Relaxed structures from a DFT study of the gas-phase ligand exchange MoO2Br2 + Al(N(CH3)2)3 → MoO2(N(CH3)2)Br + Al(N(CH3)2)2Br

They can include metastable forms and fragments. Learned potentials proposed many of the starting structures.

A free molecule (1 Al, 1 Br, 4 C, 12 H and 2 N atoms, singlet), relaxed in ωB97X-D3(BJ):
20
pbc="F F F"
Al -0.459 0.134 0.857
Br -1.512 0.435 2.832
C -2.836 0.427 -0.663
H -3.513 -0.413 -0.91
H -2.978 1.206 -1.438
H -3.162 0.846 0.301
N -1.453 -0.01 -0.594
C -1 -0.61 -1.836
H -0.989 0.119 -2.67
H -1.662 -1.445 -2.138
H 0.015 -1.02 -1.731
C 2.139 0.272 -0.296
H 1.533 0.556 -1.169
H 2.72 -0.633 -0.565
H 2.866 1.088 -0.12
N 1.305 0.056 0.872
C 2.085 -0.2 2.07
H 1.429 -0.328 2.944
H 2.776 0.637 2.288
H 2.697 -1.117 1.968

The products' complex (1 Al, 2 Br, 6 C, 18 H, 1 Mo, 3 N and 2 O atoms, singlet), relaxed in ωB97X-D3(BJ):
33
pbc="F F F"
Mo -1.586 -0.18 -0.312
Br -1.833 -2.624 0.109
Br -0.392 3.077 1.843
O -0.253 0.933 -0.82
O -2.813 0.573 0.49
Al 0.601 1.366 0.709
C 3.236 2.194 1.436
H 3.934 1.519 1.974
H 3.855 2.939 0.897
H 2.646 2.739 2.189
N 2.367 1.469 0.533
C 3.095 0.776 -0.507
H 2.403 0.302 -1.222
H 3.76 -0.016 -0.103
H 3.735 1.47 -1.089
C -0.792 -0.374 2.701
H -1.511 0.445 2.824
H -1.313 -1.338 2.825
H -0.025 -0.285 3.489
N -0.163 -0.296 1.374
C 0.901 -1.313 1.265
H 1.728 -1.071 1.952
H 0.512 -2.314 1.503
H 1.31 -1.336 0.245
C -3.729 -0.714 -2.303
H -3.958 -0.376 -3.327
H -3.994 -1.783 -2.212
H -4.328 -0.138 -1.586
N -2.311 -0.534 -2.034
C -1.441 -1.158 -3.017
H -0.389 -0.917 -2.805
H -1.567 -2.256 -2.998
H -1.687 -0.781 -4.024

The reactants' complex (1 Al, 2 Br, 6 C, 18 H, 1 Mo, 3 N and 2 O atoms, singlet), relaxed in ωB97X-D3(BJ):
33
pbc="F F F"
Mo -2.602 1.144 -0.296
Br -3.773 3.063 -1.188
Br -4.167 -0.284 -1.565
O -0.985 1.843 -0.328
O -3.062 0.979 1.275
Al 0.201 0.489 0.122
C -0.232 0.109 2.975
H -0.008 -0.834 3.516
H -0.135 0.933 3.71
H -1.288 0.081 2.674
N 0.643 0.306 1.839
C 2.022 0.486 2.258
H 2.125 1.331 2.969
H 2.669 0.7 1.395
H 2.42 -0.416 2.767
C -1.062 -1.039 -1.815
H -1.913 -1.595 -2.233
H -0.861 -0.167 -2.453
H -0.165 -1.676 -1.831
N -1.348 -0.615 -0.428
C -1.758 -1.779 0.371
H -1.931 -1.487 1.412
H -0.956 -2.535 0.349
H -2.679 -2.227 -0.034
C 1.583 1.302 -2.259
H 1.425 0.719 -3.192
H 0.814 2.09 -2.223
H 2.565 1.805 -2.361
N 1.525 0.473 -1.077
C 2.521 -0.576 -1.086
H 2.415 -1.249 -1.964
H 3.553 -0.173 -1.117
H 2.442 -1.201 -0.181

An intermediate (1 Al, 2 Br, 6 C, 18 H, 1 Mo, 3 N and 2 O atoms, singlet), relaxed in ωB97X-D3(BJ):
33
pbc="F F F"
Mo -1.392 -1.042 2.637
Br -3.732 -1.299 3.275
Br -2.512 0.759 0.901
O -0.65 0.035 3.654
O -0.866 -2.556 3.103
Al -0.355 0.522 -0.12
C 0.639 -0.059 -2.675
H 0.713 -1.114 -3.015
H 0.648 0.571 -3.587
H 1.558 0.172 -2.11
N -0.54 0.173 -1.864
C -1.76 -0.132 -2.576
H -1.862 0.48 -3.494
H -2.642 0.065 -1.949
H -1.806 -1.196 -2.894
C 1.354 2.7 -0.62
H 2.459 2.679 -0.709
H 0.932 2.507 -1.617
H 1.07 3.733 -0.333
N 0.873 1.726 0.343
C 1.343 2.02 1.68
H 0.906 1.338 2.423
H 1.068 3.047 1.994
H 2.446 1.943 1.757
C -0.797 -2.233 0.106
H -0.735 -3.191 0.645
H -1.852 -2 -0.106
H -0.282 -2.32 -0.862
N -0.185 -1.145 0.91
C 1.22 -1.483 1.221
H 1.279 -2.457 1.731
H 1.803 -1.527 0.286
H 1.658 -0.712 1.865
